Relaxed point defects in AlZnTeSb (R3m)

Each is one defect in a periodic cell, named by the atoms that it adds and removes. Nearby atoms may have rearranged, and its site needn't be the most stable one. Unless it was free, the lattice is the bulk crystal's, which may come from another functional.

One interstitial H atom (Al12HSb12Te12Zn12, charge +1), loosely relaxed in r2SCAN+rVV10:
49
Lattice="-8.6601 2.5 -7.0657 -2.165 -8.7499 -7.0657 -10.8252 1.25 7.0657" pbc="T T T"
Te -10.796 -6.241 -11.431
Zn -10.818 -3.73 -10.528
Sb -15.128 -3.716 -7.953
Sb -4.315 -7.473 -7.921
Sb -10.796 -3.737 -7.929
Sb -6.45 -3.726 -7.94
Sb -8.63 -0.006 -7.919
Al -12.969 -4.975 -7.093
Al -8.613 -4.976 -7.108
Al -15.111 -1.226 -7.058
Al -10.804 -1.24 -7.062
Al -17.181 -5.049 -6.998
Al -8.728 2.457 -7.008
Te -17.287 -4.995 -4.357
Te -13.021 -4.952 -4.419
Te -8.585 -4.962 -4.441
Te -4.31 -4.992 -4.396
Te -19.461 -1.223 -4.353
Te -15.126 -1.238 -4.404
Te -10.797 -1.229 -4.403
Te -6.472 -1.248 -4.395
Te -12.949 2.499 -4.407
Zn -10.806 -6.239 -4.035
Zn -6.462 -6.278 -3.486
Zn -17.285 -2.48 -3.472
Zn -12.951 -2.454 -3.463
Zn -8.656 -2.47 -3.477
Zn -4.319 -2.501 -3.467
Zn -6.471 1.233 -3.457
Zn -15.087 1.25 -3.464
Zn -10.801 1.253 -3.452
Zn -15.139 -6.28 -3.447
H -10.709 -6.173 -2.225
Sb -12.975 -2.482 -0.863
Sb -8.616 -2.497 -0.879
Sb -4.298 -2.485 -0.869
Sb -15.126 1.244 -0.864
Sb -10.798 1.265 -0.853
Sb -6.467 1.26 -0.859
Sb -10.785 -6.233 -0.464
Al -15.128 -3.729 0.019
Al -17.287 0.01 0.02
Al -12.953 0.015 0.009
Al -8.63 0.003 -0.021
Al -4.306 0.009 0
Al -10.795 -3.617 0.073
Te -8.628 -0.053 2.652
Te -12.98 0.004 2.667
Zn -10.842 -1.219 3.619

One interstitial H atom (Al12HSb12Te12Zn12, charge -1), loosely relaxed in r2SCAN+rVV10:
49
Lattice="-8.6601 2.5 -7.0657 -2.165 -8.7499 -7.0657 -10.8252 1.25 7.0657" pbc="T T T"
Te -10.849 -6.264 -11.507
Zn -10.87 -3.787 -10.557
Sb -6.718 -3.88 -8.126
Sb -15.206 -3.741 -7.932
Sb -10.896 -3.725 -7.943
Sb -4.319 -7.223 -7.817
Sb -8.42 -0.126 -7.815
Al -8.797 -5.082 -7.097
Al -17.375 -5.025 -7.11
Al -13.035 -4.975 -7.063
Al -10.705 -1.219 -7.085
Te -17.349 -5.079 -4.457
Te -19.564 -1.237 -4.455
Te -13.036 -5.015 -4.407
Te -8.7 -5.025 -4.432
Te -15.211 -1.285 -4.422
Te -10.841 -1.256 -4.414
Te -13.003 2.49 -4.416
Te -4.385 -4.99 -4.326
Te -6.519 -1.303 -4.33
Zn -17.433 -2.57 -3.639
Zn -10.863 -6.273 -3.487
Zn -6.544 -6.28 -3.471
Zn -13.02 -2.509 -3.517
Zn -8.71 -2.531 -3.47
Zn -15.173 1.224 -3.514
Zn -10.832 1.247 -3.467
Zn -6.55 1.226 -3.489
Zn -4.351 -2.506 -3.38
Zn -15.193 -6.264 -3.338
Sb -10.896 -6.291 -0.882
Sb -8.675 -2.551 -0.866
Sb -12.959 -2.433 -0.923
Sb -15.082 1.24 -0.92
Sb -6.509 1.171 -0.876
Sb -10.772 1.282 -0.86
Sb -4.256 -2.458 -0.791
Al -0.107 -0.059 -0.077
Al -10.872 -3.786 -0.043
Al -6.455 -3.73 -0.011
Al -8.663 -0.054 0.003
Al -12.918 0.04 0.016
Al -4.239 0.087 -0.022
Al -15.267 -3.163 0.141
Al -16.885 -0.382 0.134
H -15.507 -1.451 0.648
Te -12.999 -0.005 2.709
Te -8.693 -0.037 2.661
Zn -10.857 -1.276 3.728

One interstitial H atom (Al25HSb25Te25Zn25, atomic moments summing to 0.5 μB), relaxed in r2SCAN+rVV10:
101
Lattice="-10.8252 -6.2499 7.0657 0 12.4998 7.0657 -10.8252 6.2499 -7.0657" pbc="T T T"
Te -10.823 6.252 -4.422
Zn -12.993 4.998 -3.503
Zn -8.657 4.991 -3.508
Zn -10.83 8.757 -3.508
Sb -15.154 1.248 -0.889
Sb -10.824 1.225 -0.912
Sb -6.495 1.244 -0.888
Sb -2.164 1.25 -0.868
Sb -19.481 1.251 -0.869
Sb -17.32 5.001 -0.888
Sb -12.989 5 -0.903
Sb -8.66 4.997 -0.908
Sb -4.332 4.997 -0.889
Sb -15.175 8.763 -0.916
Sb -10.826 8.751 -0.908
Sb -6.465 8.767 -0.933
Sb -12.995 12.502 -0.887
Sb -8.663 12.5 -0.886
Sb -10.824 16.251 -0.869
Al -10.825 3.725 -0.069
Al -13.012 7.513 -0.071
Al -8.63 7.517 -0.096
Al -6.501 3.747 -0.036
Al -15.15 3.753 -0.039
Al -10.83 11.246 -0.035
Te -8.594 7.538 2.544
Te -17.316 0 2.64
Te -12.991 0.012 2.643
Te -8.658 0.006 2.639
Te -4.334 0.003 2.643
Te -10.824 3.704 2.575
Te -19.485 3.759 2.638
Te -15.148 3.754 2.617
Te -6.502 3.751 2.622
Te -2.17 3.761 2.638
Te -17.312 7.495 2.642
Te -13.033 7.526 2.572
Te -4.331 7.497 2.639
Te -15.148 11.25 2.638
Te -10.827 11.244 2.624
Te -6.499 11.25 2.638
Te -12.989 14.996 2.643
Te -8.655 14.99 2.638
Zn -10.804 6.266 3.179
Zn -17.309 2.508 3.539
Zn -15.151 -1.248 3.575
Zn -10.824 -1.198 3.62
Zn -6.498 -1.248 3.574
Zn -12.996 2.512 3.569
Zn -8.656 2.508 3.568
Zn -4.34 2.508 3.555
Zn -15.149 6.238 3.566
Zn -6.495 6.239 3.558
Zn -19.481 6.254 3.577
Zn -2.165 6.256 3.576
Zn -17.276 9.978 3.618
Zn -12.981 9.999 3.568
Zn -8.668 10.003 3.561
Zn -4.369 9.978 3.62
Zn -15.155 13.746 3.574
Zn -10.824 13.736 3.558
Zn -6.491 13.746 3.575
H -10.747 6.311 4.799
Sb -10.825 -1.226 6.214
Sb -12.985 2.496 6.177
Sb -8.663 2.498 6.178
Sb -15.155 6.254 6.174
Sb -6.504 6.251 6.17
Sb -17.299 9.987 6.213
Sb -12.991 9.996 6.179
Sb -8.662 9.99 6.174
Sb -4.349 9.988 6.214
Sb -10.829 6.247 6.781
Al -12.991 -2.495 7.048
Al -8.66 -2.494 7.049
Al -15.155 1.246 7.04
Al -6.495 1.249 7.044
Al -17.323 5.002 7.04
Al -4.335 5.005 7.04
Al -19.481 8.747 7.049
Al -17.314 12.496 7.049
Al -12.992 12.499 7.044
Al -8.659 12.493 7.041
Al -10.824 1.266 7.075
Al -13.068 4.954 7.134
Al -8.592 4.957 7.142
Al -15.141 8.742 7.073
Al -6.509 8.74 7.069
Al -2.168 8.749 7.052
Al -10.827 8.832 7.148
Al -4.333 12.497 7.051
Te -10.821 1.262 9.726
Te -15.144 8.748 9.726
Te -6.501 8.747 9.723
Te -13.035 4.975 9.785
Te -8.61 4.975 9.79
Te -10.824 8.809 9.795
Zn -10.822 3.756 10.66
Zn -12.985 7.499 10.661
Zn -8.658 7.502 10.661
Al -10.822 6.252 14.121
